Relaxed structures: I41md TaAs(101) on F-43m GaSb(110)

5 cells of TaAs(101) on 4 of GaSb(110), with [15-1] along [1-1-1]; the film is strained by +0.5% and +0.4% in the plane and −0.1% along its normal. The learned potential PET-MAD placed the film on the substrate, for up to three pairs of terminations. DFT then relaxed up to 6 Å on each side of the interface, with the rest of the substrate held and the rest of the film rigid, and the same atoms of each slab alone.

The interface (40 As, 44 Ga, 44 Sb and 40 Ta atoms), relaxed in r2SCAN+rVV10:
168
Lattice="8.6404 6.1097 0 -8.6404 6.1097 0 0 0 50.4" pbc="T T F"
Sb -2.166 1.736 7.287
Sb 2.155 1.736 7.287
Sb -2.166 7.846 7.287
Sb 2.155 7.846 7.287
Ga -0.007 0.458 8.066
Ga -4.328 6.568 8.066
Ga -0.007 6.568 8.066
Ga 4.313 6.568 8.066
Ga -2.155 3.026 9.624
Ga 2.165 3.026 9.624
Ga -2.155 9.136 9.624
Ga 2.165 9.136 9.624
Sb -4.317 4.568 9.752
Sb 0.003 4.568 9.752
Sb 4.323 4.568 9.752
Sb 0.003 10.677 9.752
Ga 0.003 0.015 11.895
Sb -2.157 1.552 11.859
Sb 2.163 1.552 11.859
Ga -4.317 6.124 11.895
Ga 0.003 6.124 11.895
Ga 4.323 6.124 11.895
Sb -2.157 7.662 11.859
Sb 2.163 7.662 11.859
Ga -2.16 3.055 14.041
Ga 2.16 3.055 14.041
Sb -4.32 4.582 14.041
Sb 0 4.582 14.041
Sb 4.32 4.582 14.041
Ga -2.16 9.165 14.041
Ga 2.16 9.165 14.041
Sb 0 10.692 14.041
Ga 0 0 16.201
Sb -2.16 1.527 16.201
Sb 2.16 1.527 16.201
Ga -4.32 6.11 16.201
Ga 0 6.11 16.201
Ga 4.32 6.11 16.201
Sb -2.16 7.637 16.201
Sb 2.16 7.637 16.201
Ga -2.16 3.055 18.361
Ga 2.16 3.055 18.361
Sb -4.32 4.582 18.361
Sb 0 4.582 18.361
Sb 4.32 4.582 18.361
Ga -2.16 9.165 18.361
Ga 2.16 9.165 18.361
Sb 0 10.692 18.361
Ga 0 0 20.521
Sb -2.16 1.527 20.521
Sb 2.16 1.527 20.521
Ga -4.32 6.11 20.521
Ga 0 6.11 20.521
Ga 4.32 6.11 20.521
Sb -2.16 7.637 20.521
Sb 2.16 7.637 20.521
Ga -2.16 3.055 22.681
Ga 2.16 3.055 22.681
Sb -4.32 4.582 22.681
Sb 0 4.582 22.681
Sb 4.32 4.582 22.681
Ga -2.16 9.165 22.681
Ga 2.16 9.165 22.681
Sb 0 10.692 22.681
Ga -0.05 0.081 24.749
Ga 0.05 6.191 24.749
Ga -4.321 6.088 24.829
Ga 4.319 6.141 24.807
Sb -6.486 7.604 24.827
Sb -2.155 7.604 24.827
Sb -2.209 1.62 24.952
Sb 2.208 7.73 24.952
Sb 4.318 4.34 26.776
Sb -0.005 4.548 26.783
Sb 0.003 10.657 26.782
Ga 2.065 2.938 27.053
Ga -2.069 9.049 27.052
Ga -2.307 3.242 27.152
Sb -4.32 4.987 27.207
Ga 2.306 9.352 27.152
Ga 0.405 6.043 28.811
Ga 8.233 6.038 28.812
Ga 4.32 5.687 28.92
Ga -4.317 6.937 29.25
Sb 1.345 1.947 29.494
Sb -2.498 1.983 29.536
Sb -1.347 8.056 29.491
Sb 2.5 8.092 29.536
As -4.319 4.66 30.667
As -0.823 4.689 30.673
As 2.631 4.728 30.659
As 6.013 4.729 30.658
As 0.828 10.8 30.674
Ta 0.834 6.617 31.3
Ta 7.81 6.619 31.299
Ta 4.321 6.722 31.262
Ta -6.008 6.484 31.427
Ta -2.628 6.483 31.429
Ta -2.571 3.317 32.05
Ta 0.895 3.281 32.038
Ta -0.891 9.39 32.037
Ta 4.322 3.333 32.083
Ta 2.574 9.427 32.05
As 0.862 0.95 33.197
As -4.319 7.075 33.23
As -0.859 7.06 33.198
As 2.593 7.063 33.169
As 6.051 7.063 33.168
As -4.319 3.757 33.976
As -0.843 3.761 33.97
As 2.594 3.764 33.98
As -2.59 9.873 33.98
As 0.846 9.87 33.97
Ta 0.872 5.643 34.544
Ta 4.322 5.64 34.536
Ta 7.771 5.644 34.544
Ta -6.05 5.634 34.555
Ta -2.588 5.634 34.555
Ta -2.582 2.362 35.356
Ta 0.869 2.36 35.37
Ta -4.318 8.477 35.385
Ta -0.864 8.47 35.371
Ta 2.586 8.472 35.356
As -7.776 6.095 36.462
As -4.32 6.095 36.462
As -0.863 6.095 36.462
As 2.593 6.095 36.462
As 6.049 6.095 36.462
As -0.862 2.79 37.295
As 2.595 2.79 37.295
As -2.59 8.9 37.295
As 0.866 8.9 37.295
As 4.323 8.9 37.295
Ta -6.045 4.674 37.805
Ta -2.589 4.674 37.805
Ta 0.867 4.674 37.805
Ta 4.323 4.674 37.805
Ta -0.861 10.783 37.805
Ta 0.867 1.392 38.672
Ta -4.317 7.502 38.672
Ta -0.861 7.502 38.672
Ta 2.595 7.502 38.672
Ta 6.051 7.502 38.672
As -4.319 5.101 39.682
As -0.863 5.101 39.682
As 2.593 5.101 39.682
As 6.049 5.101 39.682
As 0.865 11.21 39.682
As -0.86 1.825 40.663
As -6.044 7.935 40.663
As -2.588 7.935 40.663
As 0.868 7.935 40.663
As 4.324 7.935 40.663
Ta -2.59 3.789 41.171
Ta 0.866 3.789 41.171
Ta 4.323 3.789 41.171
Ta -0.862 9.899 41.171
Ta 2.595 9.899 41.171
Ta -7.77 6.318 41.825
Ta -4.314 6.318 41.825
Ta -0.858 6.318 41.825
Ta 2.598 6.318 41.825
Ta 6.054 6.318 41.825
As -4.328 4.211 43.127
As -0.872 4.211 43.127
As 2.584 4.211 43.127
As -2.6 10.321 43.127
As 0.856 10.321 43.127

The strained slab of I41md TaAs(101) alone (40 As and 40 Ta atoms), relaxed in r2SCAN+rVV10:
80
Lattice="8.6404 6.1097 0 -8.6404 6.1097 0 0 0 25.6" pbc="T T F"
As -4.343 4.684 6.548
As -0.852 4.713 6.537
As 2.598 4.659 6.548
As 6.031 4.713 6.542
As 0.891 10.807 6.549
Ta -2.627 6.418 7.38
Ta 0.917 6.43 7.375
Ta 4.272 6.444 7.37
Ta 7.799 6.419 7.379
Ta -6.036 6.476 7.358
Ta 4.325 3.348 8.013
Ta -2.588 3.413 8.025
Ta 0.86 3.365 8.018
Ta 2.592 9.44 8.006
Ta -0.865 9.534 8.026
As 0.876 0.998 9.114
As -4.33 7.104 9.125
As -0.86 7.121 9.084
As 2.595 7.102 9.139
As 6.043 7.119 9.089
As -4.327 3.785 9.928
As -0.861 3.787 9.932
As 2.595 3.784 9.927
As -2.596 9.896 9.931
As 0.873 9.895 9.928
Ta -6.049 5.675 10.471
Ta -2.59 5.674 10.454
Ta 0.862 5.675 10.46
Ta 4.324 5.676 10.464
Ta 7.776 5.674 10.452
Ta -2.593 2.373 11.297
Ta 0.867 2.376 11.301
Ta -4.321 8.486 11.303
Ta -0.862 8.482 11.296
Ta 2.594 8.487 11.307
As -7.777 6.113 12.395
As -4.321 6.113 12.395
As -0.865 6.113 12.395
As 2.592 6.113 12.395
As 6.048 6.113 12.395
As -0.863 2.808 13.227
As 2.594 2.808 13.227
As -2.591 8.918 13.227
As 0.865 8.918 13.227
As 4.322 8.918 13.227
Ta -6.046 4.692 13.738
Ta -2.59 4.692 13.738
Ta 0.866 4.692 13.738
Ta 4.322 4.692 13.738
Ta -0.862 10.801 13.738
Ta 0.866 1.41 14.605
Ta -4.318 7.52 14.605
Ta -0.862 7.52 14.605
Ta 2.594 7.52 14.605
Ta 6.05 7.52 14.605
As -4.32 5.119 15.614
As -0.864 5.119 15.614
As 2.592 5.119 15.614
As 6.048 5.119 15.614
As 0.864 11.228 15.614
As -0.861 1.843 16.595
As 2.595 1.843 16.595
As -2.589 7.952 16.595
As 0.867 7.952 16.595
As 4.323 7.952 16.595
Ta -2.591 3.807 17.103
Ta 0.865 3.807 17.103
Ta 4.322 3.807 17.103
Ta -0.863 9.917 17.103
Ta 2.593 9.917 17.103
Ta -7.771 6.336 17.758
Ta -4.315 6.336 17.758
Ta -0.859 6.336 17.758
Ta 2.597 6.336 17.758
Ta 6.053 6.336 17.758
As -4.33 4.229 19.059
As -0.873 4.229 19.059
As 2.583 4.229 19.059
As -2.601 10.339 19.059
As 0.855 10.339 19.059

The interface (40 As, 44 Ga, 44 Sb and 40 Ta atoms), relaxed in r2SCAN+rVV10:
168
Lattice="8.6404 6.1097 0 -8.6404 6.1097 0 0 0 50.4" pbc="T T F"
Sb -2.166 1.736 7.386
Sb 2.155 1.736 7.386
Sb -2.166 7.846 7.386
Sb 2.155 7.846 7.386
Ga -0.007 0.458 8.166
Ga -4.328 6.568 8.166
Ga -0.007 6.568 8.166
Ga 4.313 6.568 8.166
Ga -2.155 3.026 9.723
Ga 2.165 3.026 9.723
Ga -2.155 9.136 9.723
Ga 2.165 9.136 9.723
Sb -4.317 4.568 9.851
Sb 0.003 4.568 9.851
Sb 4.323 4.568 9.851
Sb 0.003 10.677 9.851
Ga 0.003 0.015 11.994
Sb -2.157 1.552 11.958
Sb 2.163 1.552 11.958
Ga -4.317 6.124 11.994
Ga 0.003 6.124 11.994
Ga 4.323 6.124 11.994
Sb -2.157 7.662 11.958
Sb 2.163 7.662 11.958
Ga -2.16 3.055 14.14
Ga 2.16 3.055 14.14
Sb -4.32 4.582 14.14
Sb 0 4.582 14.14
Sb 4.32 4.582 14.14
Ga -2.16 9.165 14.14
Ga 2.16 9.165 14.14
Sb 0 10.692 14.14
Ga 0 0 16.3
Sb -2.16 1.527 16.3
Sb 2.16 1.527 16.3
Ga -4.32 6.11 16.3
Ga 0 6.11 16.3
Ga 4.32 6.11 16.3
Sb -2.16 7.637 16.3
Sb 2.16 7.637 16.3
Ga -2.16 3.055 18.46
Ga 2.16 3.055 18.46
Sb -4.32 4.582 18.46
Sb 0 4.582 18.46
Sb 4.32 4.582 18.46
Ga -2.16 9.165 18.46
Ga 2.16 9.165 18.46
Sb 0 10.692 18.46
Ga 0 0 20.62
Sb -2.16 1.527 20.62
Sb 2.16 1.527 20.62
Ga -4.32 6.11 20.62
Ga 0 6.11 20.62
Ga 4.32 6.11 20.62
Sb -2.16 7.637 20.62
Sb 2.16 7.637 20.62
Ga -2.16 3.055 22.78
Ga 2.16 3.055 22.78
Sb -4.32 4.582 22.78
Sb 0 4.582 22.78
Sb 4.32 4.582 22.78
Ga -2.16 9.165 22.78
Ga 2.16 9.165 22.78
Sb 0 10.692 22.78
Ga -0.009 0.029 24.905
Ga -4.338 6.144 24.918
Ga 0.02 6.146 24.915
Ga 4.329 6.136 24.907
Sb -2.159 7.616 24.893
Sb -2.161 1.579 25.012
Sb 2.133 1.558 24.98
Sb 2.19 7.67 24.982
Sb 4.325 4.47 26.942
Sb -0.001 10.586 26.941
Ga 2.043 3.154 27.133
Sb -0.02 4.755 27.142
Ga -2.155 9.069 27.075
Ga 2.281 9.271 27.133
Ga -2.163 3.236 27.153
Sb -4.298 4.766 27.154
Ga 4.399 6.024 28.99
Ga -0.078 12.136 28.992
Sb 6.479 7.599 29.164
Sb 1.97 1.536 29.257
Ga 0.08 6.276 29.344
Sb 2.353 7.646 29.252
Ga -4.387 6.285 29.37
Sb -2.148 7.863 29.42
As -5.511 4.873 31.124
As 1.168 4.873 31.12
As 4.691 4.882 31.093
As -0.389 10.992 31.093
As -2.173 4.852 31.159
As -2.17 1.6 31.871
As 1.313 1.605 31.916
As 2.987 7.715 31.915
As -3.951 7.69 32.01
As -0.392 7.694 32.017
Ta -2.171 9.557 32.374
Ta 3.024 3.503 32.483
Ta 1.276 9.614 32.487
Ta -3.886 3.491 32.577
Ta -0.456 3.493 32.575
Ta 4.73 6.297 33.235
Ta 8.21 6.297 33.236
Ta -5.619 6.27 33.318
Ta -2.172 6.277 33.312
Ta 1.276 6.269 33.313
As 1.295 3.941 34.43
As 4.763 3.952 34.374
As -0.465 10.062 34.375
As 3.004 10.05 34.432
As -2.171 3.951 34.454
As -7.361 6.76 35.217
As -3.894 6.763 35.235
As -0.448 6.762 35.234
As 3.019 6.759 35.215
As 6.47 6.759 35.191
Ta -0.44 2.524 35.77
Ta 3.022 2.529 35.765
Ta -2.171 8.647 35.766
Ta 1.275 8.638 35.765
Ta 4.737 8.633 35.77
Ta -5.627 5.361 36.599
Ta -2.17 5.361 36.599
Ta 1.286 5.361 36.599
Ta 4.742 5.361 36.599
Ta -0.442 11.47 36.599
As -2.173 2.973 37.687
As 1.283 2.973 37.687
As -3.901 9.083 37.687
As -0.445 9.083 37.687
As 3.012 9.083 37.687
As -7.355 5.703 38.531
As -3.899 5.703 38.531
As -0.442 5.703 38.531
As 3.014 5.703 38.531
As 6.47 5.703 38.531
Ta -0.442 1.507 38.973
Ta -5.626 7.617 38.973
Ta -2.17 7.617 38.973
Ta 1.286 7.617 38.973
Ta 4.742 7.617 38.973
Ta -5.627 4.349 39.956
Ta -2.171 4.349 39.956
Ta 1.286 4.349 39.956
Ta 4.742 4.349 39.956
Ta -0.443 10.459 39.956
As -2.17 1.899 40.791
As 1.286 1.899 40.791
As -3.898 8.009 40.791
As -0.442 8.009 40.791
As 3.014 8.009 40.791
As -3.9 4.759 42.024
As -0.443 4.759 42.024
As 3.013 4.759 42.024
As 6.469 4.759 42.024
As 1.285 10.868 42.024
Ta -0.443 0.738 42.308
Ta -5.627 6.848 42.308
Ta -2.171 6.848 42.308
Ta 1.285 6.848 42.308
Ta 4.742 6.848 42.308
Ta -2.175 2.916 42.984
Ta 1.281 2.916 42.984
Ta -3.903 9.026 42.984
Ta -0.447 9.026 42.984
Ta 3.01 9.026 42.984

The strained slab of I41md TaAs(101) alone (40 As and 40 Ta atoms), relaxed in r2SCAN+rVV10:
80
Lattice="8.6404 6.1097 0 -8.6404 6.1097 0 0 0 25.6" pbc="T T F"
As -5.627 5.016 6.886
As -2.171 5.016 6.886
As 1.286 5.016 6.886
As 4.742 5.016 6.886
As -0.442 11.126 6.886
As -2.17 1.688 7.63
As 1.286 1.688 7.63
As -3.898 7.798 7.63
As -0.442 7.798 7.63
As 3.014 7.798 7.63
Ta -3.898 3.569 8.261
Ta -0.442 3.569 8.261
Ta 3.014 3.569 8.261
Ta -2.17 9.678 8.261
Ta 1.286 9.678 8.261
Ta -5.626 6.393 8.997
Ta -2.17 6.393 8.997
Ta 1.286 6.393 8.997
Ta 4.742 6.393 8.997
Ta 8.199 6.393 8.997
As -5.626 4.034 10.168
As -2.17 4.034 10.168
As 1.286 4.034 10.168
As 4.742 4.034 10.168
As -0.442 10.144 10.168
As -7.354 6.831 10.978
As -3.898 6.831 10.978
As -0.442 6.831 10.978
As 3.014 6.831 10.978
As 6.471 6.831 10.978
Ta -0.442 2.602 11.538
Ta 3.014 2.602 11.538
Ta -2.17 8.712 11.538
Ta 1.286 8.712 11.538
Ta 4.742 8.712 11.538
Ta -5.625 5.436 12.369
Ta -2.169 5.436 12.369
Ta 1.287 5.436 12.369
Ta 4.743 5.436 12.369
Ta -0.441 11.545 12.369
As -2.172 3.048 13.457
As 1.284 3.048 13.457
As -3.9 9.158 13.457
As -0.444 9.158 13.457
As 3.013 9.158 13.457
As -7.354 5.778 14.302
As -3.898 5.778 14.302
As -0.441 5.778 14.302
As 3.015 5.778 14.302
As 6.471 5.778 14.302
Ta -0.441 1.582 14.743
Ta -5.625 7.692 14.743
Ta -2.169 7.692 14.743
Ta 1.287 7.692 14.743
Ta 4.743 7.692 14.743
Ta -5.626 4.424 15.726
Ta -2.17 4.424 15.726
Ta 1.287 4.424 15.726
Ta 4.743 4.424 15.726
Ta -0.442 10.534 15.726
As -2.169 1.974 16.561
As 1.287 1.974 16.561
As -3.897 8.084 16.561
As -0.441 8.084 16.561
As 3.015 8.084 16.561
As -3.898 4.834 17.794
As -0.442 4.834 17.794
As 3.014 4.834 17.794
As 6.47 4.834 17.794
As 1.286 10.943 17.794
Ta -0.442 0.813 18.078
Ta -5.626 6.923 18.078
Ta -2.17 6.923 18.078
Ta 1.286 6.923 18.078
Ta 4.743 6.923 18.078
Ta -2.174 2.991 18.754
Ta 1.283 2.991 18.754
Ta -3.902 9.101 18.754
Ta -0.445 9.101 18.754
Ta 3.011 9.101 18.754
